Relaxed crystal structures

GaAlAsP (I212121), relaxed in r2SCAN:
{"group": "I2_12_12_1", "cell": {"a": 5.571, "b": 5.57, "c": 11.123}, "sites": [["Ga", "4a", 0.7612, 0, 0.25], ["Al", "4b", 0.25, 0.012, 0], ["P", "4c", 0, 0.25, 0.1251], ["As", "4c", 0, 0.25, 0.6244]]}
